Relaxed structures: P63/mmc PtSn(10-10) on P4/mbm YB4(100)

4 cells of PtSn(10-10) on 3 of YB4(100), with [1-210] along [001]; the film is strained by −2.6% and −2.8% in the plane and +3.2% along its normal. The learned potential PET-MAD placed the film on the substrate, for up to three pairs of terminations. DFT then relaxed up to 6 Å on each side of the interface, with the rest of the substrate held and the rest of the film rigid, and the same atoms of each slab alone.

The interface (96 B, 32 Pt, 32 Sn and 24 Y atoms), relaxed in r2SCAN+rVV10:
184
Lattice="4.0133 0 0 0 21.2877 0 0 0 43.2" pbc="T T F"
Y 4.008 1.334 7.491
B 2.003 3.116 7.47
Y 4.008 8.429 7.491
B 2.003 10.212 7.47
Y 4.008 15.525 7.491
B 2.003 17.308 7.47
B 2.005 4.752 8.3
B 2.007 6.423 8.265
B 2.005 11.848 8.3
B 2.007 13.519 8.265
B 2.005 18.944 8.3
B 2.007 20.615 8.265
B 0.814 3.529 8.648
B 3.195 3.53 8.649
B 0.814 10.625 8.648
B 3.195 10.625 8.649
B 0.814 17.721 8.648
B 3.195 17.721 8.649
B 2.003 2.279 9.041
B 2.003 9.374 9.041
B 2.003 16.47 9.041
B 2.002 0.596 9.327
B 2.002 7.691 9.327
B 2.002 14.787 9.327
B 2.005 3.784 9.938
Y 4.012 5.738 9.948
B 2.005 10.88 9.938
Y 4.012 12.834 9.948
B 2.005 17.976 9.938
Y 4.012 19.93 9.948
Y 4.012 2.272 10.945
Y 4.012 9.368 10.945
Y 4.012 16.464 10.945
B 2.007 0.262 11.02
B 2.007 7.358 11.02
B 2.007 14.454 11.02
B 2.007 4.177 11.613
B 2.007 11.273 11.613
B 2.007 18.369 11.613
B 2.006 5.851 11.983
B 2.006 12.947 11.983
B 2.006 20.043 11.983
B 0.811 0.001 12.244
B 3.203 0 12.245
B 0.811 7.097 12.244
B 3.203 7.096 12.245
B 0.811 14.192 12.244
B 3.203 14.192 12.245
B 2.007 1.249 12.518
B 2.007 8.345 12.518
B 2.007 15.441 12.518
B 2.007 2.929 12.863
B 2.007 10.025 12.863
B 2.007 17.121 12.863
Y 0 4.841 13.538
B 2.007 6.823 13.493
Y 0 11.937 13.538
B 2.007 13.919 13.493
Y 0 19.033 13.538
B 2.007 21.015 13.493
Y 0 1.293 14.499
B 2.007 3.275 14.544
Y 0 8.389 14.499
B 2.007 10.371 14.544
Y 0 15.485 14.499
B 2.007 17.467 14.544
B 2.007 6.477 15.174
B 2.007 13.573 15.174
B 2.007 20.669 15.174
B 2.007 4.794 15.515
B 2.007 11.891 15.494
B 2.007 18.988 15.532
B 0.815 3.542 15.794
B 3.198 3.542 15.793
B 0.813 10.642 15.782
B 3.2 10.642 15.782
B 0.815 17.734 15.809
B 3.198 17.734 15.809
B 2.007 9.392 16.046
B 2.007 2.297 16.061
B 2.007 16.493 16.079
B 2.007 0.613 16.381
B 2.007 7.709 16.404
B 2.007 14.816 16.433
B 2.007 3.829 17.041
B 2.007 10.927 17
Y 0 5.786 17.071
Y 0 12.909 17.053
B 2.007 18.026 17.062
Y 0 19.992 17.064
Y 0 2.253 18.046
Y 0 9.28 18.002
B 2.007 0.268 18.051
B 2.007 7.339 18.081
B 2.007 14.468 18.134
Y 0 16.438 18.134
B 2.007 4.185 18.742
B 2.007 11.307 18.658
B 2.007 18.38 18.778
B 2.007 12.961 19.024
B 2.007 5.844 19.077
B 2.007 20.074 19.1
B 0.815 0.059 19.309
B 3.199 0.059 19.309
B 0.807 7.095 19.339
B 3.206 7.095 19.339
B 0.813 14.187 19.416
B 3.201 14.187 19.416
B 2.007 1.281 19.538
B 2.007 8.342 19.604
B 2.007 9.979 19.619
B 2.007 15.425 19.735
B 2.007 2.915 19.851
B 2.007 17.132 19.949
Y 0 11.803 20.446
B 2.007 6.832 20.515
B 2.007 13.805 20.576
B 2.007 21.138 20.559
Y 0 4.799 20.696
Y 0 19.246 20.65
Sn 2.007 1.856 22.088
Sn 2.007 17.447 22.349
Sn 2.007 12.685 22.603
Sn 2.007 7.101 22.69
Pt 0 0.436 23.442
Pt 0 3.093 23.43
Pt 0 11.099 23.48
Pt 0 19.042 23.537
Pt 0 5.719 23.721
Pt 0 8.466 23.726
Pt 0 16.402 23.702
Pt 0 13.785 23.855
Sn 2.007 20.414 24.71
Sn 2.007 4.318 24.816
Sn 2.007 9.852 24.818
Sn 2.007 15.133 24.94
Sn 0 1.733 25.863
Sn 0 7.108 26.047
Sn 0 17.762 26.007
Sn 0 12.373 26.052
Pt 2.007 0.431 27.182
Pt 2.007 3.084 27.219
Pt 2.007 5.747 27.239
Pt 2.007 19.091 27.202
Pt 2.007 8.432 27.252
Pt 2.007 11.082 27.256
Pt 2.007 13.755 27.288
Pt 2.007 16.427 27.296
Sn 0 4.436 28.53
Sn 0 9.758 28.53
Sn 0 15.08 28.53
Sn 0 20.402 28.53
Sn 2.007 1.775 29.646
Sn 2.007 7.097 29.646
Sn 2.007 12.419 29.646
Sn 2.007 17.741 29.646
Pt 4.011 0.445 30.916
Pt 4.012 3.105 30.92
Pt 4.011 5.767 30.916
Pt 4.012 8.427 30.92
Pt 4.011 11.088 30.916
Pt 4.012 13.749 30.92
Pt 4.011 16.41 30.916
Pt 4.012 19.071 30.92
Sn 2.005 4.439 32.195
Sn 2.005 9.761 32.195
Sn 2.005 15.083 32.195
Sn 2.005 20.405 32.195
Sn 4.012 1.774 33.301
Sn 4.012 7.096 33.301
Sn 4.012 12.418 33.301
Sn 4.012 17.74 33.301
Pt 2.004 0.469 34.548
Pt 2.004 3.092 34.542
Pt 2.004 5.791 34.548
Pt 2.004 8.414 34.542
Pt 2.004 11.113 34.548
Pt 2.004 13.735 34.542
Pt 2.004 16.435 34.548
Pt 2.004 19.057 34.542
Sn 0 4.438 35.753
Sn 0 9.76 35.753
Sn 0 15.082 35.753
Sn 0 20.403 35.753

The strained slab of P63/mmc PtSn(10-10) alone (32 Pt and 32 Sn atoms), relaxed in r2SCAN+rVV10:
64
Lattice="4.0133 0 0 0 21.2877 0 0 0 26.88" pbc="T T F"
Sn 2.008 1.817 6.733
Sn 2.008 7.139 6.733
Sn 2.008 12.461 6.733
Sn 2.008 17.783 6.734
Pt 0.001 0.475 7.983
Pt 0.001 3.16 7.983
Pt 0.001 5.797 7.983
Pt 0.001 8.482 7.983
Pt 0.001 11.119 7.983
Pt 0.001 13.804 7.983
Pt 0.001 16.441 7.983
Pt 0.001 19.126 7.982
Sn 2.007 4.478 9.207
Sn 2.007 9.799 9.207
Sn 2.007 15.122 9.207
Sn 2.007 20.443 9.207
Sn 0.001 1.817 10.316
Sn 0.001 7.139 10.316
Sn 0.001 12.46 10.316
Sn 0.001 17.782 10.316
Pt 2.007 0.487 11.588
Pt 2.007 3.145 11.59
Pt 2.007 5.809 11.588
Pt 2.007 8.467 11.59
Pt 2.007 11.13 11.588
Pt 2.007 13.789 11.59
Pt 2.007 16.452 11.588
Pt 2.007 19.111 11.59
Sn 0.001 4.477 12.881
Sn 0.001 9.799 12.881
Sn 0.001 15.121 12.881
Sn 0.001 20.443 12.881
Sn 2.007 1.816 13.997
Sn 2.007 7.138 13.997
Sn 2.007 12.46 13.997
Sn 2.007 17.782 13.997
Pt 4.012 0.486 15.267
Pt 4.013 3.146 15.271
Pt 4.012 5.808 15.267
Pt 4.013 8.468 15.271
Pt 4.012 11.129 15.267
Pt 4.013 13.79 15.271
Pt 4.012 16.451 15.267
Pt 4.013 19.112 15.271
Sn 2.006 4.48 16.546
Sn 2.006 9.802 16.546
Sn 2.006 15.124 16.546
Sn 2.006 20.446 16.546
Sn 4.013 1.815 17.652
Sn 4.013 7.137 17.652
Sn 4.013 12.459 17.652
Sn 4.013 17.781 17.652
Pt 2.005 0.51 18.899
Pt 2.005 3.133 18.893
Pt 2.005 5.832 18.899
Pt 2.005 8.454 18.893
Pt 2.005 11.154 18.899
Pt 2.005 13.776 18.893
Pt 2.005 16.476 18.899
Pt 2.005 19.098 18.893
Sn 0.001 4.479 20.104
Sn 0.001 9.8 20.104
Sn 0.001 15.122 20.104
Sn 0.001 20.444 20.104
